Relaxed surfaces of Ti2Cu3 (P4/nmm)

Miller indices refer to the conventional cell with roughly a = 3.1 Å, c = 13.8 Å. A slab's termination, or an adsorbate's site, needn't be the most stable one. Unless it was free, the lattice is the bulk crystal's, which may come from another functional.

A (110) slab (30 Cu and 20 Ti atoms, net moment 0.5 μB), relaxed in PBEsol:
50
Lattice="4.3939 0 0 0 13.7743 0 0 0 23.4879" pbc="T T F"
Ti 0 4.894 7.286
Ti 2.197 8.88 7.286
Cu 0 2.236 7.384
Cu 2.197 3.552 7.433
Cu 2.197 6.246 7.395
Cu 0 7.528 7.395
Cu 0 10.222 7.433
Cu 2.197 11.538 7.384
Ti 2.197 0.887 7.452
Ti 0 12.887 7.453
Ti 0 0.838 9.542
Cu 0 3.553 9.524
Ti 2.197 4.896 9.53
Cu 0 6.244 9.541
Cu 2.197 7.53 9.541
Ti 0 8.878 9.53
Cu 2.197 10.222 9.523
Ti 2.197 12.936 9.542
Cu 2.197 2.267 9.594
Cu 0 11.508 9.594
Ti 2.197 0.835 11.744
Cu 0 2.273 11.744
Cu 2.197 3.536 11.744
Ti 0 4.888 11.744
Cu 2.197 6.277 11.744
Cu 0 7.497 11.744
Ti 2.197 8.887 11.744
Cu 0 10.238 11.744
Cu 2.197 11.501 11.744
Ti 0 12.939 11.744
Ti 0 0.838 13.946
Cu 2.197 2.267 13.894
Cu 0 6.244 13.947
Cu 2.197 7.53 13.947
Cu 0 11.508 13.894
Ti 2.197 12.936 13.946
Cu 0 3.553 13.964
Ti 2.197 4.896 13.958
Ti 0 8.878 13.958
Cu 2.197 10.222 13.964
Ti 2.197 0.887 16.035
Ti 0 12.887 16.035
Cu 0 2.236 16.104
Cu 2.197 3.552 16.055
Cu 2.197 6.246 16.093
Cu 0 7.528 16.093
Cu 0 10.222 16.055
Cu 2.197 11.538 16.104
Ti 0 4.894 16.201
Ti 2.197 8.88 16.201

A (001) slab (6 Cu and 4 Ti atoms), relaxed in PBEsol with the first 4 atoms held:
10
Lattice="3.107 0 0 0 3.107 0 0 0 27.2149" pbc="T T F"
Cu 0.777 0.777 11.335
Ti 2.33 2.33 12.728
Cu 0.777 0.777 14.089
Cu 2.33 2.33 15.348
Cu 2.33 2.33 7.314
Ti 0.777 0.777 8.674
Cu 2.33 2.33 10.108
Ti 0.777 0.777 16.773
Ti 2.33 2.33 18.471
Cu 0.777 0.777 19.858

A (111) slab (30 Cu and 20 Ti atoms, net moment 1.2 μB), relaxed in PBEsol with the first 19 atoms held:
50
Lattice="4.3939 0 0 2.197 13.9484 0 0 0 25.3493" pbc="T T F"
Cu 2.197 10.853 10.779
Ti 4.394 12.257 11.003
Ti 2.197 13.91 11.267
Cu 2.197 1.365 11.491
Cu 4.394 2.609 11.689
Ti 2.197 3.953 11.903
Cu 4.394 5.328 12.123
Cu 2.197 6.544 12.317
Ti 4.394 7.919 12.536
Cu 2.197 9.264 12.751
Cu 4.394 10.507 12.949
Ti 2.197 11.911 13.173
Ti 4.394 13.564 13.436
Cu 4.394 1.019 13.66
Cu 2.197 2.263 13.859
Ti 4.394 3.607 14.073
Cu 2.197 4.982 14.292
Cu 4.394 6.198 14.486
Ti 2.197 7.573 14.706
Cu 4.394 3.327 7.594
Ti 2.197 4.752 7.608
Cu 4.394 6.038 7.822
Cu 2.197 7.288 8.039
Ti 4.394 8.637 8.138
Cu 2.197 9.922 8.472
Cu 4.394 11.231 8.643
Ti 2.197 12.553 8.908
Ti 2.197 0.322 9.167
Cu 4.394 1.643 9.331
Cu 2.197 2.945 9.397
Ti 4.394 4.309 9.738
Cu 2.197 5.67 9.979
Cu 4.394 6.931 10.156
Ti 2.197 8.271 10.356
Cu 4.394 9.591 10.557
Cu 4.394 8.881 14.929
Cu 2.197 10.161 15.072
Ti 4.394 11.553 15.328
Ti 2.197 13.213 15.58
Cu 2.197 0.717 15.904
Cu 4.394 2 15.997
Ti 2.197 3.286 16.302
Cu 4.394 4.62 16.405
Cu 2.197 5.895 16.608
Ti 4.394 7.197 16.917
Cu 2.197 8.544 16.998
Cu 4.394 9.827 17.242
Ti 2.197 11.172 17.409
Ti 4.394 12.846 17.643
Cu 4.394 0.299 17.726

A (112) slab (30 Cu and 20 Ti atoms), relaxed in PBEsol:
50
Lattice="4.3939 0 0 0 14.4581 0 0 0 25.1203" pbc="T T F"
Cu 0 3.008 7.525
Ti 2.197 4.385 7.877
Cu 2.197 11.285 7.989
Cu 0 5.676 8.084
Ti 0 12.698 8.226
Cu 2.197 6.817 8.678
Ti 0 8.175 8.824
Ti 2.197 14.287 8.758
Cu 0 1.11 9.013
Cu 2.197 2.347 9.457
Cu 2.197 9.344 9.472
Cu 0 10.64 9.628
Ti 0 3.693 9.788
Ti 2.197 11.99 10.263
Cu 2.197 4.937 10.419
Cu 0 6.231 10.512
Ti 0 13.604 10.721
Ti 2.197 7.443 11.123
Cu 2.197 0.493 11.255
Cu 0 8.793 11.322
Cu 0 1.734 11.452
Cu 2.197 9.921 11.942
Ti 2.197 2.964 12.032
Cu 0 4.359 12.24
Ti 0 11.326 12.268
Cu 2.197 5.426 12.881
Ti 2.197 12.917 12.853
Ti 0 6.82 13.089
Cu 0 14.321 13.179
Cu 2.197 8.05 13.668
Cu 2.197 0.992 13.799
Cu 0 9.291 13.865
Ti 0 2.342 13.997
Ti 2.197 10.638 14.4
Cu 2.197 3.553 14.609
Cu 0 4.847 14.701
Ti 0 12.253 14.857
Ti 2.197 6.092 15.332
Cu 2.197 13.603 15.492
Cu 0 0.441 15.649
Cu 0 7.438 15.663
Cu 2.197 8.675 16.107
Ti 2.197 1.61 16.296
Cu 0 2.968 16.442
Ti 0 9.955 16.362
Ti 2.197 11.545 16.894
Cu 2.197 4.108 17.037
Cu 0 12.957 17.131
Ti 0 5.4 17.243
Cu 2.197 6.777 17.596
